Relaxed structures from a DFT study of Al at the Σ5 (310)[001] symmetric tilt grain boundary in fcc Rh

They can include metastable forms and reference structures, such as a clean host or a free molecule. Learned potentials proposed many of the starting structures, and made any amorphous part.

A periodic cell (AlRh151), relaxed in r2SCAN with the first 24 atoms held:
152
Lattice="7.6012 6.0093 0 -7.6012 6.0093 0 0 0 23.541" pbc="T T T"
Rh -1.9 2.79 0.584
Rh 1.9 2.79 0.584
Rh -1.9 8.799 0.584
Rh 1.9 8.799 0.584
Rh 0 0.885 0.99
Rh -3.801 6.894 0.99
Rh 0 6.894 0.99
Rh 3.801 6.894 0.99
Rh -5.701 5.105 1.767
Rh -1.9 5.105 1.767
Rh 1.9 5.105 1.767
Rh 5.701 5.105 1.767
Rh -1.9 2.1 21.774
Rh 1.9 2.1 21.774
Rh -1.9 8.109 21.774
Rh 1.9 8.109 21.774
Rh -3.8 3.89 22.551
Rh 0 3.889 22.551
Rh 3.8 3.89 22.551
Rh 0 9.899 22.551
Rh -5.701 5.795 22.957
Rh -1.9 5.795 22.957
Rh 1.9 5.794 22.957
Rh 5.701 5.795 22.957
Rh -3.8 3.295 2.267
Rh -0.001 3.295 2.267
Rh 3.801 3.296 2.268
Rh -0.001 9.305 2.269
Rh -5.699 7.508 2.854
Rh -1.899 7.508 2.855
Rh 1.901 7.507 2.853
Rh 5.703 7.509 2.864
Rh -3.801 5.692 3.484
Rh -0.001 5.691 3.484
Rh 3.801 5.692 3.485
Rh -0.002 11.701 3.485
Rh -1.901 3.886 4.111
Rh 1.901 3.887 4.108
Rh -1.902 9.893 4.115
Rh 1.898 9.896 4.108
Rh 0.005 2.089 4.693
Rh -3.801 8.098 4.691
Rh 0.001 8.099 4.691
Rh 3.795 8.099 4.694
Rh -5.702 6.3 5.266
Rh -1.901 6.31 5.268
Rh 1.9 6.3 5.266
Rh 5.7 6.311 5.256
Rh -3.801 4.496 5.885
Rh -0.002 4.496 5.885
Rh 3.799 4.491 5.894
Rh -0.004 10.5 5.895
Rh -1.903 2.685 6.515
Rh 1.884 2.678 6.492
Rh -1.903 8.697 6.525
Rh 1.912 8.688 6.492
Rh -0.004 0.887 7.09
Rh -3.803 6.903 7.088
Rh -0.006 6.904 7.088
Rh 3.796 6.896 7.091
Rh -5.704 5.103 7.663
Rh -1.903 5.096 7.66
Rh 1.896 5.103 7.664
Rh 5.697 5.101 7.655
Rh -3.807 3.29 8.292
Rh -0.001 3.292 8.291
Rh 3.793 3.292 8.313
Rh 0.001 9.303 8.315
Rh -5.69 7.502 8.922
Rh -1.905 7.487 8.923
Rh 1.879 7.503 8.922
Rh 5.697 7.469 8.935
Rh -3.808 5.695 9.503
Rh 0 5.694 9.504
Rh 3.786 5.702 9.495
Rh 0.007 11.712 9.496
Al -1.905 9.882 9.926
Rh -1.904 3.878 9.994
Rh 1.897 3.888 10.006
Rh 1.897 9.897 10.007
Rh -0.015 2.08 10.802
Rh -3.791 8.098 10.812
Rh -0.013 8.094 10.81
Rh 3.814 8.088 10.801
Rh 5.697 6.093 11.174
Rh -5.7 6.212 11.191
Rh -1.905 6.192 11.18
Rh 1.894 6.211 11.191
Rh -1.903 9.32 12.284
Rh -1.905 3.239 12.353
Rh 1.885 3.235 12.358
Rh 1.908 9.244 12.358
Rh -3.805 5.137 12.764
Rh -0.009 5.137 12.764
Rh 3.764 5.144 12.778
Rh 0.023 11.153 12.778
Rh -5.703 6.929 13.538
Rh 1.892 6.929 13.537
Rh 5.696 6.929 13.518
Rh -1.905 6.951 13.51
Rh -0.008 2.724 14.038
Rh -3.795 8.742 14.009
Rh -0.014 8.743 14.01
Rh 3.801 8.732 14.038
Rh -5.7 4.519 14.627
Rh -1.904 4.526 14.622
Rh 1.891 4.52 14.627
Rh 5.697 4.525 14.62
Rh -0.005 0.324 15.248
Rh -3.796 6.341 15.243
Rh -0.011 6.341 15.243
Rh 3.799 6.332 15.248
Rh -1.902 2.129 15.876
Rh 1.905 2.131 15.874
Rh -1.902 8.14 15.869
Rh 1.894 8.139 15.875
Rh 3.8 3.923 16.45
Rh -3.801 3.923 16.456
Rh -0.003 3.923 16.456
Rh -0.004 9.932 16.45
Rh -5.701 5.714 17.029
Rh -1.904 5.714 17.03
Rh 1.894 5.713 17.029
Rh 5.697 5.715 17.03
Rh 0.001 1.512 17.65
Rh -3.802 7.522 17.651
Rh -0.004 7.522 17.651
Rh 3.795 7.521 17.651
Rh -1.901 3.318 18.276
Rh 1.9 3.32 18.276
Rh -1.902 9.33 18.274
Rh 1.898 9.329 18.276
Rh -3.803 5.109 18.853
Rh -0.003 5.109 18.853
Rh 3.797 5.11 18.852
Rh -0.002 11.119 18.852
Rh -5.703 6.904 19.427
Rh -1.904 6.904 19.428
Rh 1.895 6.904 19.427
Rh 5.697 6.904 19.425
Rh -0.001 2.698 20.058
Rh -3.802 8.707 20.058
Rh -0.002 8.707 20.057
Rh 3.798 8.707 20.058
Rh -5.701 4.511 20.686
Rh -1.9 4.512 20.686
Rh 1.9 4.511 20.687
Rh 5.7 4.512 20.686
Rh -0.001 0.296 21.27
Rh -3.801 6.307 21.273
Rh -0.001 6.306 21.272
Rh 3.8 6.306 21.271

A periodic cell (AlRh151), relaxed in r2SCAN with the first 24 atoms held:
152
Lattice="7.6012 6.0093 0 -7.6012 6.0093 0 0 0 23.541" pbc="T T T"
Rh -1.9 2.79 0.584
Rh 1.9 2.79 0.584
Rh -1.9 8.799 0.584
Rh 1.9 8.799 0.584
Rh 0 0.885 0.99
Rh -3.801 6.894 0.99
Rh 0 6.894 0.99
Rh 3.801 6.894 0.99
Rh -5.701 5.105 1.767
Rh -1.9 5.105 1.767
Rh 1.9 5.105 1.767
Rh 5.701 5.105 1.767
Rh -1.9 2.1 21.774
Rh 1.9 2.1 21.774
Rh -1.9 8.109 21.774
Rh 1.9 8.109 21.774
Rh -3.8 3.89 22.551
Rh 0 3.889 22.551
Rh 3.8 3.89 22.551
Rh 0 9.899 22.551
Rh -5.701 5.795 22.957
Rh -1.9 5.795 22.957
Rh 1.9 5.794 22.957
Rh 5.701 5.795 22.957
Rh -3.801 3.297 2.268
Rh 0 3.297 2.268
Rh 3.8 3.294 2.271
Rh 0.001 9.303 2.271
Rh -1.899 1.502 2.855
Rh -5.7 7.51 2.855
Rh -1.899 7.511 2.857
Rh 1.902 7.509 2.855
Rh -3.8 5.693 3.485
Rh -0.002 5.693 3.486
Rh 3.801 5.692 3.486
Rh -0.002 11.702 3.485
Rh -1.901 3.889 4.114
Rh 1.897 3.888 4.113
Rh -1.901 9.897 4.124
Rh 1.902 9.897 4.114
Rh 0.001 2.092 4.69
Rh -3.801 8.1 4.691
Rh 0.001 8.1 4.691
Rh 3.8 8.101 4.689
Rh -5.699 6.312 5.263
Rh -1.901 6.307 5.271
Rh 1.896 6.311 5.264
Rh 5.7 6.311 5.264
Rh -3.801 4.5 5.894
Rh -0.002 4.5 5.894
Rh 3.79 4.499 5.894
Rh 0.007 10.508 5.892
Rh -1.903 2.691 6.511
Rh 1.901 2.681 6.517
Rh -1.903 8.702 6.503
Rh 1.894 8.691 6.517
Rh -0.001 0.899 7.085
Rh -3.799 6.901 7.106
Rh -0.01 6.901 7.106
Rh 3.794 6.908 7.084
Rh -5.705 5.108 7.657
Rh -1.903 5.11 7.686
Rh 1.898 5.107 7.658
Rh 5.697 5.108 7.662
Rh -3.801 3.307 8.299
Rh -0.006 3.307 8.299
Rh 3.799 3.294 8.298
Rh -0.006 9.304 8.298
Rh -5.697 7.498 8.93
Rh -1.905 7.494 8.927
Rh 1.886 7.498 8.93
Rh 5.697 7.48 8.907
Rh 3.802 5.699 9.493
Rh -0.009 11.708 9.492
Rh -3.801 5.682 9.559
Rh -0.008 5.681 9.56
Rh -1.905 3.881 9.999
Rh 1.906 3.892 10.004
Rh -1.904 9.897 10.007
Rh 1.887 9.901 10.002
Rh 0.001 2.096 10.786
Rh 3.795 8.106 10.786
Rh -3.8 8.089 10.851
Rh -0.006 8.093 10.852
Rh -5.737 6.211 11.183
Al -1.903 6.205 11.17
Rh 1.929 6.212 11.183
Rh 5.697 6.211 11.186
Rh -1.903 3.223 12.351
Rh 1.892 3.233 12.353
Rh 1.904 9.244 12.353
Rh -1.903 9.266 12.358
Rh -3.807 5.142 12.693
Rh -0.004 5.137 12.695
Rh 3.795 5.136 12.77
Rh -0.007 11.146 12.77
Rh -5.711 6.929 13.531
Rh -1.904 6.924 13.481
Rh 1.901 6.929 13.53
Rh 5.697 6.921 13.535
Rh -0.006 2.721 14.032
Rh -3.808 8.739 14.029
Rh 0.002 8.739 14.029
Rh 3.8 8.73 14.032
Rh -5.697 4.52 14.621
Rh -1.904 4.526 14.596
Rh 1.89 4.52 14.622
Rh 5.697 4.518 14.632
Rh -3.795 6.328 15.221
Rh -0.011 6.328 15.221
Rh 0 0.324 15.252
Rh 3.797 6.334 15.251
Rh -1.901 2.129 15.877
Rh 1.903 2.123 15.873
Rh -1.901 8.14 15.872
Rh 1.896 8.133 15.873
Rh -3.8 3.923 16.447
Rh -0.005 3.923 16.448
Rh 3.79 3.922 16.447
Rh 0.007 9.932 16.447
Rh -5.7 5.712 17.029
Rh -1.903 5.714 17.017
Rh 1.894 5.712 17.029
Rh 5.698 5.711 17.033
Rh -3.802 7.516 17.647
Rh -0.002 7.517 17.647
Rh -0.002 1.511 17.652
Rh 3.798 7.521 17.651
Rh -1.901 3.319 18.274
Rh 1.897 3.317 18.273
Rh -1.902 9.325 18.261
Rh 1.902 9.327 18.274
Rh -3.801 5.108 18.85
Rh -0.004 5.108 18.849
Rh 3.797 5.107 18.851
Rh 0 11.117 18.851
Rh -5.704 6.902 19.427
Rh -1.904 6.902 19.424
Rh 1.897 6.902 19.427
Rh 5.697 6.903 19.428
Rh -0.002 2.697 20.057
Rh -3.803 8.704 20.055
Rh -0.001 8.705 20.055
Rh 3.799 8.706 20.058
Rh -5.7 4.51 20.686
Rh -1.9 4.511 20.686
Rh 1.899 4.511 20.685
Rh 5.701 4.508 20.677
Rh -0.001 0.296 21.271
Rh -3.801 6.306 21.271
Rh 0 6.306 21.271
Rh 3.801 6.303 21.271

A periodic cell (AlRh151), relaxed in r2SCAN with the first 24 atoms held:
152
Lattice="7.6012 6.0093 0 -7.6012 6.0093 0 0 0 23.541" pbc="T T T"
Rh -1.9 2.79 0.584
Rh 1.9 2.79 0.584
Rh -1.9 8.799 0.584
Rh 1.9 8.799 0.584
Rh 0 0.885 0.99
Rh -3.801 6.894 0.99
Rh 0 6.894 0.99
Rh 3.801 6.894 0.99
Rh -5.701 5.105 1.767
Rh -1.9 5.105 1.767
Rh 1.9 5.105 1.767
Rh 5.701 5.105 1.767
Rh -1.9 2.1 21.774
Rh 1.9 2.1 21.774
Rh -1.9 8.109 21.774
Rh 1.9 8.109 21.774
Rh -3.8 3.89 22.551
Rh 0 3.889 22.551
Rh 3.8 3.89 22.551
Rh 0 9.899 22.551
Rh -5.701 5.795 22.957
Rh -1.9 5.795 22.957
Rh 1.9 5.794 22.957
Rh 5.701 5.795 22.957
Rh -3.801 3.297 2.266
Rh 0.001 3.301 2.262
Rh 3.801 3.297 2.27
Rh -0.002 9.31 2.263
Rh -1.89 1.505 2.858
Rh -5.699 7.51 2.857
Rh -1.899 7.511 2.856
Rh 1.892 7.514 2.858
Rh -3.801 5.693 3.485
Rh 0.001 5.692 3.485
Rh 3.8 5.704 3.473
Rh -0.002 11.701 3.485
Rh -1.901 3.89 4.109
Rh 1.901 3.891 4.114
Rh -1.902 9.899 4.115
Rh 1.9 9.899 4.109
Rh -0.001 2.093 4.681
Rh -3.8 8.102 4.694
Rh 0.002 8.103 4.681
Rh 3.801 8.101 4.689
Rh -5.699 6.31 5.266
Rh -1.905 6.31 5.266
Rh 1.899 6.309 5.263
Rh 5.7 6.308 5.263
Rh -3.802 4.49 5.884
Rh -0.002 4.505 5.888
Rh 3.799 4.491 5.894
Rh -0.002 10.513 5.887
Rh -1.899 2.685 6.508
Rh 1.904 2.691 6.513
Rh -1.907 8.7 6.514
Rh 1.893 8.695 6.508
Rh 0.007 0.901 7.083
Rh -3.805 6.918 7.097
Rh -0.014 6.911 7.082
Rh 3.797 6.898 7.084
Rh -5.706 5.111 7.659
Rh -1.901 5.112 7.659
Rh 1.912 5.103 7.657
Rh 5.683 5.103 7.657
Rh -3.803 3.304 8.289
Rh 0.006 3.304 8.286
Rh -0.011 9.313 8.285
Al 3.797 3.278 8.356
Rh -5.701 7.505 8.924
Rh -1.909 7.505 8.923
Rh 1.897 7.495 8.918
Rh 5.7 7.495 8.918
Rh -3.803 5.709 9.504
Rh 0.013 5.697 9.505
Rh 3.798 5.705 9.488
Rh -0.018 11.706 9.506
Rh -1.898 3.894 9.995
Rh 1.887 3.894 9.994
Rh -1.895 9.902 9.994
Rh 1.893 9.903 9.994
Rh -0.005 2.099 10.796
Rh -3.802 8.103 10.79
Rh 0.002 8.109 10.792
Rh 3.8 8.131 10.806
Rh -5.715 6.202 11.187
Rh -1.891 6.202 11.187
Rh 1.909 6.211 11.184
Rh 5.686 6.209 11.184
Rh -1.904 3.232 12.355
Rh 1.902 3.224 12.351
Rh -1.908 9.232 12.351
Rh 1.897 9.24 12.354
Rh -3.807 5.128 12.757
Rh 0.001 5.126 12.762
Rh 3.794 5.126 12.768
Rh -0.013 11.135 12.761
Rh -5.705 6.918 13.531
Rh -1.906 6.918 13.532
Rh 1.897 6.92 13.533
Rh 5.694 6.92 13.532
Rh -0.002 2.714 14.033
Rh -3.805 8.722 14.037
Rh -0.004 8.723 14.034
Rh 3.797 8.726 14.037
Rh -1.902 4.511 14.624
Rh 1.897 4.511 14.622
Rh 5.695 4.511 14.621
Rh 1.893 10.52 14.623
Rh -0.003 0.317 15.249
Rh -3.804 6.323 15.249
Rh -0.003 6.325 15.25
Rh 3.798 6.325 15.252
Rh -1.901 2.12 15.878
Rh 1.899 2.119 15.879
Rh -1.902 8.129 15.878
Rh 1.899 8.13 15.878
Rh -3.803 3.915 16.455
Rh -0.001 3.914 16.455
Rh 3.798 3.914 16.457
Rh -0.002 9.924 16.455
Rh -5.705 5.706 17.032
Rh -1.903 5.706 17.032
Rh 1.897 5.706 17.032
Rh 5.698 5.705 17.032
Rh -0.002 1.505 17.654
Rh -3.803 7.514 17.654
Rh -0.002 7.514 17.654
Rh 3.798 7.515 17.653
Rh -1.902 3.314 18.277
Rh 1.899 3.314 18.277
Rh -1.901 9.323 18.277
Rh 1.899 9.323 18.278
Rh -3.803 5.104 18.854
Rh -0.003 5.104 18.854
Rh 3.798 5.104 18.854
Rh -0.003 11.114 18.854
Rh -5.704 6.9 19.43
Rh -1.904 6.899 19.43
Rh 1.897 6.899 19.429
Rh 5.697 6.899 19.429
Rh -0.002 2.694 20.058
Rh -3.802 8.704 20.058
Rh -0.001 8.704 20.058
Rh 3.799 8.704 20.058
Rh -5.701 4.509 20.687
Rh -1.901 4.509 20.687
Rh 1.9 4.509 20.687
Rh 5.701 4.509 20.687
Rh -0.001 0.295 21.273
Rh -3.801 6.305 21.273
Rh 0 6.304 21.273
Rh 3.8 6.304 21.272

A periodic cell (AlRh151), relaxed in r2SCAN with the first 24 atoms held:
152
Lattice="7.6012 6.0093 0 -7.6012 6.0093 0 0 0 23.541" pbc="T T T"
Rh -1.9 2.79 0.584
Rh 1.9 2.79 0.584
Rh -1.9 8.799 0.584
Rh 1.9 8.799 0.584
Rh 0 0.885 0.99
Rh -3.801 6.894 0.99
Rh 0 6.894 0.99
Rh 3.801 6.894 0.99
Rh -5.701 5.105 1.767
Rh -1.9 5.105 1.767
Rh 1.9 5.105 1.767
Rh 5.701 5.105 1.767
Rh -1.9 2.1 21.774
Rh 1.9 2.1 21.774
Rh -1.9 8.109 21.774
Rh 1.9 8.109 21.774
Rh -3.8 3.89 22.551
Rh 0 3.889 22.551
Rh 3.8 3.89 22.551
Rh 0 9.899 22.551
Rh -5.701 5.795 22.957
Rh -1.9 5.795 22.957
Rh 1.9 5.794 22.957
Rh 5.701 5.795 22.957
Rh -3.801 3.298 2.275
Rh 0 3.299 2.267
Rh 3.8 3.3 2.267
Rh 0 9.308 2.267
Rh -1.899 1.505 2.853
Rh 1.9 1.505 2.853
Rh -1.899 7.515 2.854
Rh 1.901 7.514 2.853
Rh -3.803 5.699 3.481
Rh 0 5.701 3.48
Rh 3.799 5.699 3.486
Rh -0.003 11.71 3.481
Rh -1.895 3.899 4.114
Rh 1.9 3.894 4.113
Rh -1.902 9.904 4.113
Rh 1.893 9.908 4.115
Rh -0.003 2.098 4.691
Rh -3.8 8.107 4.688
Rh 0.002 8.107 4.691
Rh 3.8 8.118 4.672
Rh -5.704 6.319 5.262
Rh -1.9 6.318 5.261
Rh 1.901 6.32 5.267
Rh 5.697 6.319 5.269
Rh -3.803 4.512 5.89
Rh -0.005 4.51 5.881
Rh 3.799 4.508 5.892
Rh 0.001 10.519 5.881
Rh -1.906 2.697 6.508
Rh 1.901 2.699 6.508
Rh -1.907 8.707 6.508
Rh 1.9 8.706 6.509
Rh -0.006 0.91 7.087
Rh -3.805 6.909 7.082
Rh -0.002 6.92 7.087
Rh 3.797 6.91 7.102
Rh -5.709 5.115 7.66
Rh -1.9 5.116 7.659
Rh 1.903 5.12 7.663
Rh 5.69 5.12 7.664
Rh -3.804 3.312 8.292
Rh 0.006 3.322 8.285
Rh 3.796 3.325 8.307
Rh -0.014 9.332 8.285
Rh 1.894 1.505 8.916
Rh -1.905 7.515 8.917
Rh 1.914 7.505 8.919
Rh 5.679 7.505 8.919
Rh -3.804 5.716 9.499
Rh 0.005 5.718 9.509
Al 3.795 5.727 9.538
Rh -0.012 11.727 9.51
Rh -1.899 3.911 10.006
Rh 1.889 3.92 10.009
Rh -1.898 9.93 10.009
Rh 1.892 9.919 10.007
Rh -0.019 2.108 10.775
Rh -3.803 8.137 10.77
Rh 0.014 8.118 10.774
Rh 3.797 8.15 10.797
Rh -5.705 6.229 11.185
Rh -1.903 6.229 11.186
Rh 1.902 6.227 11.178
Rh 5.69 6.226 11.178
Rh -1.896 3.207 12.356
Rh 1.895 3.208 12.36
Rh -1.901 9.217 12.36
Rh 1.89 9.217 12.357
Rh -3.807 5.114 12.752
Rh -0.009 5.105 12.756
Rh 3.794 5.112 12.756
Rh -0.003 11.115 12.755
Rh -5.705 6.903 13.539
Rh -1.906 6.902 13.54
Rh 1.902 6.898 13.541
Rh 5.689 6.897 13.54
Rh -0.004 2.698 14.039
Rh -3.804 8.712 14.039
Rh -0.004 8.707 14.039
Rh 3.797 8.708 14.03
Rh -1.906 4.497 14.623
Rh 1.893 4.495 14.626
Rh -1.902 10.504 14.626
Rh 1.897 10.506 14.623
Rh -0.004 0.302 15.251
Rh -3.803 6.311 15.253
Rh -0.001 6.312 15.251
Rh 3.797 6.309 15.253
Rh -1.902 2.109 15.88
Rh 1.9 2.107 15.882
Rh -1.901 8.116 15.882
Rh 1.899 8.119 15.881
Rh -3.803 3.903 16.454
Rh -0.004 3.904 16.457
Rh 3.798 3.904 16.457
Rh 0 9.913 16.458
Rh -5.704 5.695 17.034
Rh -1.903 5.695 17.033
Rh 1.896 5.696 17.034
Rh 5.698 5.696 17.034
Rh -0.002 1.496 17.657
Rh -3.803 7.505 17.656
Rh -0.002 7.505 17.657
Rh 3.798 7.505 17.656
Rh -1.902 3.305 18.277
Rh 1.899 3.306 18.278
Rh -1.901 9.316 18.278
Rh 1.9 9.315 18.277
Rh -3.803 5.097 18.855
Rh -0.003 5.098 18.855
Rh 3.798 5.098 18.855
Rh -0.002 11.107 18.855
Rh -5.704 6.894 19.43
Rh -1.904 6.894 19.431
Rh 1.897 6.893 19.431
Rh 5.697 6.894 19.431
Rh -0.002 2.69 20.059
Rh -3.802 8.699 20.059
Rh -0.002 8.7 20.059
Rh 3.799 8.698 20.059
Rh -1.901 4.505 20.688
Rh 1.9 4.506 20.688
Rh 5.701 4.506 20.688
Rh 1.9 10.515 20.688
Rh 0 0.292 21.273
Rh -3.801 6.301 21.273
Rh -0.001 6.302 21.273
Rh 3.8 6.302 21.274

A periodic cell (AlRh151), relaxed in r2SCAN with the first 24 atoms held:
152
Lattice="7.6012 6.0093 0 -7.6012 6.0093 0 0 0 23.541" pbc="T T T"
Rh -1.9 2.79 0.584
Rh 1.9 2.79 0.584
Rh -1.9 8.799 0.584
Rh 1.9 8.799 0.584
Rh 0 0.885 0.99
Rh -3.801 6.894 0.99
Rh 0 6.894 0.99
Rh 3.801 6.894 0.99
Rh -5.701 5.105 1.767
Rh -1.9 5.105 1.767
Rh 1.9 5.105 1.767
Rh 5.701 5.105 1.767
Rh -1.9 2.1 21.774
Rh 1.9 2.1 21.774
Rh -1.9 8.109 21.774
Rh 1.9 8.109 21.774
Rh -3.8 3.89 22.551
Rh 0 3.889 22.551
Rh 3.8 3.89 22.551
Rh 0 9.899 22.551
Rh -5.701 5.795 22.957
Rh -1.9 5.795 22.957
Rh 1.9 5.794 22.957
Rh 5.701 5.795 22.957
Rh -3.801 3.298 2.268
Rh 0 3.3 2.268
Rh 3.8 3.302 2.265
Rh 0 9.311 2.265
Rh 1.903 1.505 2.85
Rh -1.9 1.504 2.853
Rh -1.9 7.513 2.855
Rh 1.899 7.514 2.851
Rh -3.802 5.697 3.485
Rh 0 5.698 3.486
Rh 3.796 5.7 3.483
Rh 0.003 11.71 3.483
Rh -1.901 3.894 4.115
Rh 1.901 3.889 4.112
Rh -1.901 9.913 4.103
Rh 1.897 9.897 4.112
Rh 0 2.098 4.686
Rh -3.801 8.107 4.689
Rh 0 8.106 4.69
Rh 3.801 8.107 4.685
Rh -5.71 6.314 5.253
Rh -1.902 6.317 5.266
Rh 1.909 6.314 5.253
Rh 5.699 6.318 5.268
Rh -3.801 4.507 5.887
Rh -0.004 4.507 5.888
Rh 3.798 4.503 5.889
Rh -0.002 10.513 5.889
Rh -1.903 2.689 6.508
Rh 1.897 2.703 6.51
Rh -1.903 8.7 6.498
Rh 1.898 8.711 6.509
Rh 0 0.904 7.087
Rh -3.805 6.914 7.091
Rh -0.002 6.915 7.092
Rh 3.793 6.913 7.089
Rh -5.695 5.126 7.658
Rh -1.904 5.133 7.668
Rh 1.887 5.126 7.658
Rh 5.698 5.111 7.666
Rh -3.804 3.323 8.29
Rh -0.003 3.323 8.291
Rh 3.808 3.302 8.295
Rh -0.013 9.311 8.293
Rh 1.896 1.502 8.918
Al -1.904 7.519 8.874
Rh 1.896 7.511 8.918
Rh 5.697 7.513 8.922
Rh -3.79 5.738 9.511
Rh -0.017 5.737 9.51
Rh 3.799 5.71 9.501
Rh -0.003 11.721 9.502
Rh -1.903 3.924 10.008
Rh 1.904 3.913 10.009
Rh -1.903 9.904 9.999
Rh 1.891 9.922 10.008
Rh -0.007 2.123 10.78
Rh -3.805 8.137 10.77
Rh -0.003 8.138 10.768
Rh 3.803 8.132 10.78
Rh -5.711 6.229 11.189
Rh 1.905 6.23 11.188
Rh 5.698 6.219 11.189
Rh -1.904 6.255 11.173
Rh -1.904 3.214 12.355
Rh 1.897 3.213 12.355
Rh -1.904 9.22 12.355
Rh 1.896 9.221 12.355
Rh -3.813 5.112 12.747
Rh -0.001 5.112 12.748
Rh 3.794 5.114 12.756
Rh -0.008 11.123 12.756
Rh -5.706 6.906 13.541
Rh -1.905 6.901 13.539
Rh 1.895 6.907 13.541
Rh 5.696 6.909 13.537
Rh -0.005 2.703 14.039
Rh -3.805 8.711 14.041
Rh -0.003 8.711 14.041
Rh 3.798 8.713 14.039
Rh -1.905 4.499 14.621
Rh 1.896 4.499 14.624
Rh -1.905 10.508 14.62
Rh 1.895 10.508 14.623
Rh -0.004 0.307 15.253
Rh -3.803 6.313 15.251
Rh -0.004 6.313 15.251
Rh 3.798 6.315 15.253
Rh -1.901 2.111 15.883
Rh 1.899 2.11 15.882
Rh -1.902 8.12 15.881
Rh 1.9 8.119 15.882
Rh -3.802 3.906 16.457
Rh -0.002 3.906 16.457
Rh 3.798 3.907 16.455
Rh -0.002 9.916 16.455
Rh -5.704 5.697 17.033
Rh -1.904 5.697 17.033
Rh 1.897 5.698 17.034
Rh 5.697 5.697 17.033
Rh -0.003 1.498 17.657
Rh -3.803 7.507 17.655
Rh -0.002 7.508 17.655
Rh 3.799 7.508 17.657
Rh -1.902 3.309 18.279
Rh 1.899 3.308 18.278
Rh -1.902 9.317 18.276
Rh 1.899 9.318 18.278
Rh -3.804 5.1 18.855
Rh -0.003 5.1 18.855
Rh 3.798 5.099 18.855
Rh -0.003 11.108 18.855
Rh -5.705 6.895 19.431
Rh -1.904 6.896 19.43
Rh 1.897 6.895 19.431
Rh 5.698 6.895 19.43
Rh -0.002 2.692 20.059
Rh -3.803 8.7 20.059
Rh -0.001 8.7 20.059
Rh 3.799 8.701 20.059
Rh -5.701 4.507 20.689
Rh -1.9 4.507 20.688
Rh 1.9 4.507 20.688
Rh 5.701 4.506 20.688
Rh -0.001 0.294 21.273
Rh -3.801 6.302 21.273
Rh -0.001 6.303 21.273
Rh 3.8 6.303 21.274
